Relaxed structures from a DFT study of CCHCC adsorbed on Ru(10-15)

They can include metastable forms and reference structures, such as a clean host or a free molecule. Learned potentials proposed many of the starting structures, and made any amorphous part.

A slab (C4HRu80), relaxed in rev-vdW-DF2 with the first 40 atoms held:
85
Lattice="12.5651 0 0 -1.1695 10.7792 0 0 0 22.5" pbc="T T F"
Ru 6.883 0.747 6
Ru 6.591 3.442 6
Ru 6.299 6.136 6
Ru 6.006 8.831 6
Ru 0.308 0.034 6.134
Ru 0.016 2.728 6.134
Ru -0.276 5.423 6.134
Ru -0.569 8.118 6.134
Ru 4.544 1.856 6.804
Ru 4.252 4.551 6.804
Ru 3.96 7.246 6.804
Ru 3.667 9.941 6.804
Ru 10.535 1.143 6.937
Ru 10.242 3.838 6.937
Ru 9.95 6.533 6.937
Ru 9.657 9.227 6.937
Ru 2.498 0.271 7.607
Ru 2.205 2.966 7.607
Ru 1.913 5.661 7.607
Ru 1.621 8.355 7.607
Ru 8.196 2.252 7.741
Ru 7.903 4.947 7.741
Ru 7.611 7.642 7.741
Ru 7.318 10.337 7.741
Ru 0.159 1.381 8.411
Ru -0.134 4.075 8.411
Ru -0.426 6.77 8.411
Ru -0.718 9.465 8.411
Ru 6.149 0.667 8.544
Ru 5.857 3.362 8.544
Ru 5.564 6.057 8.544
Ru 5.272 8.752 8.544
Ru 10.385 2.49 9.214
Ru 10.092 5.185 9.214
Ru 9.8 7.88 9.214
Ru 9.508 10.574 9.214
Ru 3.81 1.777 9.348
Ru 3.518 4.471 9.348
Ru 3.225 7.166 9.348
Ru 2.933 9.861 9.348
Ru 8.344 0.908 10.013
Ru 8.043 3.602 9.978
Ru 7.749 6.295 10.022
Ru 7.479 8.987 9.997
Ru 1.768 0.187 10.121
Ru 1.478 2.871 10.114
Ru 1.182 5.593 10.125
Ru 0.882 8.275 10.107
Ru 6.004 2.019 10.797
Ru 5.698 4.698 10.814
Ru 5.407 7.421 10.811
Ru 5.135 10.092 10.795
Ru 11.967 1.299 10.922
Ru 11.645 3.987 10.943
Ru 11.396 6.7 10.93
Ru 11.087 9.383 10.935
Ru 3.926 0.431 11.649
Ru 3.621 3.11 11.643
Ru 3.365 5.824 11.615
Ru 3.026 8.522 11.642
Ru 9.618 2.411 11.746
Ru 9.289 5.093 11.742
Ru 9.037 7.787 11.747
Ru 8.749 10.498 11.743
Ru 1.594 1.484 12.321
Ru 1.28 4.192 12.336
Ru 0.693 9.607 12.331
Ru 0.98 6.918 12.437
Ru 7.538 0.818 12.479
Ru 7.31 3.494 12.466
Ru 6.947 6.218 12.49
Ru 6.751 8.949 12.458
Ru 11.405 5.426 13.149
Ru 11.287 8.051 13.084
Ru 11.009 10.759 13.08
Ru 5.317 1.983 13.228
Ru 11.81 2.583 13.169
Ru 4.448 9.998 13.218
Ru 4.989 4.62 13.277
Ru 4.697 7.378 13.275
C 3.424 5.902 13.714
C 2.015 5.704 13.847
C 0.093 4.188 14.068
C 1.405 4.577 14.512
H 1.999 3.947 15.187

A slab (C4HRu80), relaxed in rev-vdW-DF2 with the first 40 atoms held:
85
Lattice="12.5651 0 0 -1.1695 10.7792 0 0 0 22.5" pbc="T T F"
Ru 6.883 0.747 6
Ru 6.591 3.442 6
Ru 6.299 6.136 6
Ru 6.006 8.831 6
Ru 0.308 0.034 6.134
Ru 0.016 2.728 6.134
Ru -0.276 5.423 6.134
Ru -0.569 8.118 6.134
Ru 4.544 1.856 6.804
Ru 4.252 4.551 6.804
Ru 3.96 7.246 6.804
Ru 3.667 9.941 6.804
Ru 10.535 1.143 6.937
Ru 10.242 3.838 6.937
Ru 9.95 6.533 6.937
Ru 9.657 9.227 6.937
Ru 2.498 0.271 7.607
Ru 2.205 2.966 7.607
Ru 1.913 5.661 7.607
Ru 1.621 8.355 7.607
Ru 8.196 2.252 7.741
Ru 7.903 4.947 7.741
Ru 7.611 7.642 7.741
Ru 7.318 10.337 7.741
Ru 0.159 1.381 8.411
Ru -0.134 4.075 8.411
Ru -0.426 6.77 8.411
Ru -0.718 9.465 8.411
Ru 6.149 0.667 8.544
Ru 5.857 3.362 8.544
Ru 5.564 6.057 8.544
Ru 5.272 8.752 8.544
Ru 10.385 2.49 9.214
Ru 10.092 5.185 9.214
Ru 9.8 7.88 9.214
Ru 9.508 10.574 9.214
Ru 3.81 1.777 9.348
Ru 3.518 4.471 9.348
Ru 3.225 7.166 9.348
Ru 2.933 9.861 9.348
Ru 8.352 0.912 10.033
Ru 8.051 3.595 10.019
Ru 7.757 6.293 10.012
Ru 7.468 8.989 10.014
Ru 1.762 0.188 10.114
Ru 1.478 2.883 10.123
Ru 1.183 5.583 10.115
Ru 0.889 8.282 10.105
Ru 5.988 2.005 10.793
Ru 5.691 4.721 10.796
Ru 5.425 7.403 10.793
Ru 5.113 10.092 10.801
Ru 11.686 3.998 10.928
Ru 11.402 6.683 10.942
Ru 11.09 9.382 10.944
Ru 11.97 1.309 10.961
Ru 3.907 0.416 11.63
Ru 3.619 3.122 11.641
Ru 3.05 8.508 11.647
Ru 9.361 5.116 11.732
Ru 3.335 5.814 11.655
Ru 9.042 7.795 11.736
Ru 8.751 10.479 11.747
Ru 9.612 2.383 11.815
Ru 1.622 1.513 12.324
Ru 1.293 4.233 12.333
Ru 1.048 6.965 12.316
Ru 0.686 9.614 12.328
Ru 7.615 0.726 12.522
Ru 7.262 3.572 12.53
Ru 6.945 6.222 12.476
Ru 6.67 8.909 12.483
Ru 11.914 2.681 13.123
Ru 11.628 5.344 13.113
Ru 11.324 8.041 13.087
Ru 11.041 10.735 13.097
Ru 4.971 4.672 13.238
Ru 4.731 7.324 13.225
Ru 4.395 9.962 13.237
Ru 5.251 1.916 13.25
C 10.329 3.95 13.632
C 9.16 3.218 13.697
C 7.092 2.018 13.989
C 8.038 2.949 14.532
H 7.872 3.506 15.461

A slab (C4HRu80), relaxed in rev-vdW-DF2 with the first 40 atoms held:
85
Lattice="12.5651 0 0 -1.1695 10.7792 0 0 0 22.5" pbc="T T F"
Ru 6.883 0.747 6
Ru 6.591 3.442 6
Ru 6.299 6.136 6
Ru 6.006 8.831 6
Ru 0.308 0.034 6.134
Ru 0.016 2.728 6.134
Ru -0.276 5.423 6.134
Ru -0.569 8.118 6.134
Ru 4.544 1.856 6.804
Ru 4.252 4.551 6.804
Ru 3.96 7.246 6.804
Ru 3.667 9.941 6.804
Ru 10.535 1.143 6.937
Ru 10.242 3.838 6.937
Ru 9.95 6.533 6.937
Ru 9.657 9.227 6.937
Ru 2.498 0.271 7.607
Ru 2.205 2.966 7.607
Ru 1.913 5.661 7.607
Ru 1.621 8.355 7.607
Ru 8.196 2.252 7.741
Ru 7.903 4.947 7.741
Ru 7.611 7.642 7.741
Ru 7.318 10.337 7.741
Ru 0.159 1.381 8.411
Ru -0.134 4.075 8.411
Ru -0.426 6.77 8.411
Ru -0.718 9.465 8.411
Ru 6.149 0.667 8.544
Ru 5.857 3.362 8.544
Ru 5.564 6.057 8.544
Ru 5.272 8.752 8.544
Ru 10.385 2.49 9.214
Ru 10.092 5.185 9.214
Ru 9.8 7.88 9.214
Ru 9.508 10.574 9.214
Ru 3.81 1.777 9.348
Ru 3.518 4.471 9.348
Ru 3.225 7.166 9.348
Ru 2.933 9.861 9.348
Ru 8.341 0.911 9.988
Ru 8.045 3.599 10.021
Ru 7.764 6.292 9.996
Ru 7.469 8.995 10.012
Ru 1.776 0.175 10.093
Ru 1.486 2.893 10.105
Ru 1.185 5.582 10.121
Ru 0.891 8.273 10.116
Ru 5.992 2.009 10.815
Ru 5.7 4.723 10.812
Ru 5.429 7.399 10.793
Ru 5.128 10.103 10.798
Ru 11.934 1.286 10.926
Ru 11.675 4.006 10.925
Ru 11.376 6.693 10.939
Ru 11.088 9.383 10.929
Ru 3.92 0.42 11.636
Ru 3.322 5.825 11.646
Ru 3.63 3.117 11.707
Ru 9.328 5.1 11.74
Ru 9.042 7.803 11.738
Ru 3.05 8.514 11.656
Ru 8.745 10.495 11.749
Ru 9.608 2.415 11.752
Ru 1.552 1.533 12.274
Ru 1.275 4.266 12.321
Ru 0.976 6.931 12.328
Ru 0.72 9.588 12.311
Ru 7.602 0.801 12.469
Ru 7.252 3.523 12.485
Ru 7.034 6.252 12.461
Ru 6.667 8.902 12.478
Ru 11.784 2.686 13.125
Ru 11.573 5.353 13.081
Ru 11.302 8.069 13.083
Ru 4.747 7.306 13.223
Ru 4.449 10.049 13.226
Ru 10.988 10.711 13.158
Ru 5.316 1.888 13.279
Ru 5 4.687 13.283
C 3.795 3.184 13.804
C 0.52 1.459 14.167
C 1.719 2.076 14.288
C 2.81 2.785 14.759
H 2.923 3.037 15.821

A slab (C4HRu80), relaxed in rev-vdW-DF2 with the first 40 atoms held:
85
Lattice="12.5651 0 0 -1.1695 10.7792 0 0 0 22.5" pbc="T T F"
Ru 6.883 0.747 6
Ru 6.591 3.442 6
Ru 6.299 6.136 6
Ru 6.006 8.831 6
Ru 0.308 0.034 6.134
Ru 0.016 2.728 6.134
Ru -0.276 5.423 6.134
Ru -0.569 8.118 6.134
Ru 4.544 1.856 6.804
Ru 4.252 4.551 6.804
Ru 3.96 7.246 6.804
Ru 3.667 9.941 6.804
Ru 10.535 1.143 6.937
Ru 10.242 3.838 6.937
Ru 9.95 6.533 6.937
Ru 9.657 9.227 6.937
Ru 2.498 0.271 7.607
Ru 2.205 2.966 7.607
Ru 1.913 5.661 7.607
Ru 1.621 8.355 7.607
Ru 8.196 2.252 7.741
Ru 7.903 4.947 7.741
Ru 7.611 7.642 7.741
Ru 7.318 10.337 7.741
Ru 0.159 1.381 8.411
Ru -0.134 4.075 8.411
Ru -0.426 6.77 8.411
Ru -0.718 9.465 8.411
Ru 6.149 0.667 8.544
Ru 5.857 3.362 8.544
Ru 5.564 6.057 8.544
Ru 5.272 8.752 8.544
Ru 10.385 2.49 9.214
Ru 10.092 5.185 9.214
Ru 9.8 7.88 9.214
Ru 9.508 10.574 9.214
Ru 3.81 1.777 9.348
Ru 3.518 4.471 9.348
Ru 3.225 7.166 9.348
Ru 2.933 9.861 9.348
Ru 8.318 0.895 10.001
Ru 8.038 3.603 10.008
Ru 7.758 6.292 10.011
Ru 7.464 8.984 10.007
Ru 1.767 0.191 10.117
Ru 1.475 2.889 10.12
Ru 1.178 5.587 10.11
Ru 0.888 8.28 10.116
Ru 6.017 2.013 10.814
Ru 5.71 4.711 10.799
Ru 5.401 7.401 10.801
Ru 5.119 10.095 10.801
Ru 11.987 1.307 10.943
Ru 11.38 6.686 10.948
Ru 11.707 3.994 10.95
Ru 11.085 9.388 10.954
Ru 3.928 0.422 11.639
Ru 3.637 3.119 11.644
Ru 3.342 5.824 11.634
Ru 3.049 8.509 11.639
Ru 9.635 2.392 11.725
Ru 9.034 7.791 11.741
Ru 8.772 10.432 11.749
Ru 9.355 5.152 11.775
Ru 1.594 1.533 12.339
Ru 1.35 4.267 12.323
Ru 0.985 6.923 12.331
Ru 0.686 9.624 12.336
Ru 6.936 6.239 12.483
Ru 6.65 8.861 12.482
Ru 7.499 0.783 12.598
Ru 7.222 3.533 12.597
Ru 11.936 2.67 13.14
Ru 11.66 5.361 13.112
Ru 11.307 8.036 13.093
Ru 11.051 10.748 13.117
Ru 5.293 1.937 13.241
C 9.14 3.797 13.236
Ru 5.005 4.638 13.236
Ru 4.707 7.323 13.237
Ru 4.418 10.01 13.239
C 9.414 0.885 13.256
C 10.229 1.839 13.867
C 9.985 3.225 14.274
H 10.096 3.603 15.296

A slab (C4HRu80), relaxed in rev-vdW-DF2 with the first 40 atoms held:
85
Lattice="12.5651 0 0 -1.1695 10.7792 0 0 0 22.5" pbc="T T F"
Ru 6.883 0.747 6
Ru 6.591 3.442 6
Ru 6.299 6.136 6
Ru 6.006 8.831 6
Ru 0.308 0.034 6.134
Ru 0.016 2.728 6.134
Ru -0.276 5.423 6.134
Ru -0.569 8.118 6.134
Ru 4.544 1.856 6.804
Ru 4.252 4.551 6.804
Ru 3.96 7.246 6.804
Ru 3.667 9.941 6.804
Ru 10.535 1.143 6.937
Ru 10.242 3.838 6.937
Ru 9.95 6.533 6.937
Ru 9.657 9.227 6.937
Ru 2.498 0.271 7.607
Ru 2.205 2.966 7.607
Ru 1.913 5.661 7.607
Ru 1.621 8.355 7.607
Ru 8.196 2.252 7.741
Ru 7.903 4.947 7.741
Ru 7.611 7.642 7.741
Ru 7.318 10.337 7.741
Ru 0.159 1.381 8.411
Ru -0.134 4.075 8.411
Ru -0.426 6.77 8.411
Ru -0.718 9.465 8.411
Ru 6.149 0.667 8.544
Ru 5.857 3.362 8.544
Ru 5.564 6.057 8.544
Ru 5.272 8.752 8.544
Ru 10.385 2.49 9.214
Ru 10.092 5.185 9.214
Ru 9.8 7.88 9.214
Ru 9.508 10.574 9.214
Ru 3.81 1.777 9.348
Ru 3.518 4.471 9.348
Ru 3.225 7.166 9.348
Ru 2.933 9.861 9.348
Ru 8.313 0.915 10.004
Ru 8.043 3.598 10.008
Ru 7.753 6.293 10.007
Ru 7.446 8.98 10.007
Ru 1.775 0.192 10.128
Ru 1.476 2.893 10.118
Ru 1.175 5.579 10.117
Ru 0.893 8.266 10.119
Ru 5.983 2.027 10.787
Ru 5.706 4.71 10.805
Ru 5.412 7.395 10.787
Ru 5.142 10.108 10.825
Ru 12.004 1.298 10.924
Ru 11.115 9.391 10.924
Ru 11.681 3.983 10.96
Ru 11.387 6.696 10.956
Ru 3.929 0.432 11.648
Ru 3.343 5.819 11.648
Ru 3.045 8.51 11.643
Ru 3.63 3.111 11.655
Ru 9.333 5.098 11.731
Ru 8.797 10.485 11.7
Ru 9.643 2.435 11.75
Ru 9.047 7.79 11.773
Ru 1.606 1.556 12.331
Ru 1.296 4.248 12.339
Ru 1.015 6.904 12.335
Ru 0.722 9.597 12.333
Ru 7.248 3.535 12.479
Ru 6.962 6.184 12.477
Ru 7.537 0.805 12.599
Ru 6.67 8.905 12.564
Ru 11.853 2.596 13.114
Ru 11.623 5.355 13.093
Ru 11.261 8.078 13.112
Ru 10.975 10.722 13.104
Ru 5.322 1.936 13.241
Ru 5.014 4.633 13.232
Ru 4.728 7.327 13.225
Ru 4.388 10.012 13.243
C 10.304 1.161 13.351
C 9.464 9.166 13.381
C 9.212 0.314 13.711
C 8.248 9.653 14.052
H 7.812 9.189 14.949
